Relaxed crystal structures

AgVP2Se6 (C2), relaxed in PBE:
{"group": "C2", "cell": {"a": 6.372, "b": 11.186, "c": 7.875, "beta": 104.72}, "sites": [["Ag", "2a", 0, 0, 0], ["V", "2a", 0, 0.6484, 0], ["P", "4c", 0.0417, 0.3241, 0.1456], ["Se", "4c", 0.2016, 0.5004, 0.2292], ["Se", "4c", 0.2285, 0.6706, 0.7739], ["Se", "4c", 0.2301, 0.803, 0.2199]]}

AgCrP2Se6 (C2), relaxed in PBE:
{"group": "C2", "cell": {"a": 6.383, "b": 11.057, "c": 7.932, "beta": 104.59}, "sites": [["Ag", "2a", 0, 0, 0], ["Cr", "2a", 0, 0.6663, 0], ["P", "4c", 0.0453, 0.333, 0.1447], ["Se", "4c", 0.2053, 0.5116, 0.2214], ["Se", "4c", 0.2308, 0.6757, 0.7786], ["Se", "4c", 0.2333, 0.8118, 0.2212]]}

CuCrP2Se6 (R3), relaxed in PBE:
{"group": "R3", "cell": {"a": 6.343, "c": 22.994}, "sites": [["Cu", "3a", 0, 0, 0.388], ["Cr", "3a", 0, 0, 0.6644], ["P", "3a", 0, 0, 0.0468], ["P", "3a", 0, 0, 0.9506], ["Se", "9b", 0.3601, 0.0437, 0.0753], ["Se", "9b", 0.3566, 0.3224, 0.9274]]}

AgCrP2Se6 (Fdd2), relaxed in PBE:
{"group": "Fdd2", "cell": {"a": 8.203, "b": 10.475, "c": 22.153}, "sites": [["Cr", "8a", 0, 0, 0], ["Ag", "8a", 0, 0, 0.8561], ["P", "16b", 0.1127, -0.0564, 0.1696], ["Se", "16b", 0.2261, -0.0061, 0.0785], ["Se", "16b", 0.2647, 0.0071, 0.9313], ["Se", "16b", 0.0149, 0.24, -0.0028]]}

CrPSe (P213), relaxed in PBE:
{"group": "P2_13", "cell": {"a": 5.977}, "sites": [["Cr", "4a", 0.9876, 0.9876, 0.9876], ["P", "4a", 0.388, 0.388, 0.388], ["Se", "4a", 0.613, 0.613, 0.613]]}

CrPSe3 (C2/m), relaxed in PBE:
{"group": "C2/m", "cell": {"a": 6.365, "b": 11.007, "c": 7.563, "beta": 107.09}, "sites": [["Cr", "4g", 0, 0.3332, 0], ["P", "4i", 0.0545, 0, 0.1558], ["Se", "4i", 0.7076, 0, 0.2118], ["Se", "8j", 0.2571, 0.1829, 0.2117]]}

CrPSe3 (Fdd2), relaxed in PBE:
{"group": "Fdd2", "cell": {"a": 22.507, "b": 7.99, "c": 10.401}, "sites": [["Cr", "16b", 0.9184, -0.0055, 0], ["P", "16b", 0.7672, -0.0075, 0.0172], ["Se", "16b", 0.8343, 0.2129, 1.0015], ["Se", "16b", 0.8358, 0.7748, 0.005], ["Se", "16b", -0.0028, 0.2228, 0.9917]]}

CrPSe2S (Fdd2), relaxed in PBE:
{"group": "Fdd2", "cell": {"a": 21.898, "b": 8.269, "c": 9.984}, "sites": [["Cr", "16b", 0.9201, -0.0064, 0], ["P", "16b", 0.7638, -0.0117, 0.0249], ["Se", "16b", 0.8335, 0.2022, 1.0118], ["Se", "16b", 0.8354, 0.7819, -0.004], ["S", "16b", -0.0031, 0.2022, 0.9896]]}

Cr2PSe3Br3 (Cc), relaxed in PBE:
{"group": "Cc", "cell": {"a": 10.349, "b": 8.102, "c": 12.675, "beta": 116.97}, "sites": [["Cr", "4a", 0.9175, 0.8707, 0.835], ["Cr", "4a", 0.0769, 0.8797, 0.1659], ["P", "4a", 0.734, 0.8664, 0.5387], ["Se", "4a", 0.8279, 0.0854, 0.6708], ["Se", "4a", 0.828, 0.654, 0.6772], ["Se", "4a", -0.0037, 0.6592, 0.008], ["Br", "4a", 0.1647, 0.6545, 0.3244], ["Br", "4a", 0.1548, 0.113, 0.3212], ["Br", "4a", 0.0155, 0.0869, 1.0023]]}

Cr2PSe3Cl3 (Cc), relaxed in PBE:
{"group": "Cc", "cell": {"a": 10.24, "b": 7.851, "c": 12.215, "beta": 116.17}, "sites": [["Cr", "4a", 0.9195, 0.8701, 0.837], ["Cr", "4a", 0.0817, 0.8763, 0.1697], ["P", "4a", 0.7369, 0.8762, 0.5346], ["Se", "4a", 0.8294, 0.0986, 0.6736], ["Se", "4a", 0.8317, 0.6512, 0.6723], ["Se", "4a", 1.0009, 0.6455, 0.0103], ["Cl", "4a", 0.1793, 0.6653, 0.3272], ["Cl", "4a", 0.1421, 0.1053, 0.319], ["Cl", "4a", 0.0143, 0.0714, 0.0061]]}

CrPSe2S (Fdd2), relaxed in PBE:
{"group": "Fdd2", "cell": {"a": 22.289, "b": 7.787, "c": 10.258}, "sites": [["Cr", "16b", 0.9177, -0.0086, 0], ["P", "16b", 0.7699, -0.0021, 0.0108], ["S", "16b", 0.8355, 0.2001, 0.993], ["Se", "16b", 0.8351, 0.7654, 0.0014], ["Se", "16b", -0.0044, 0.2289, 0.991]]}
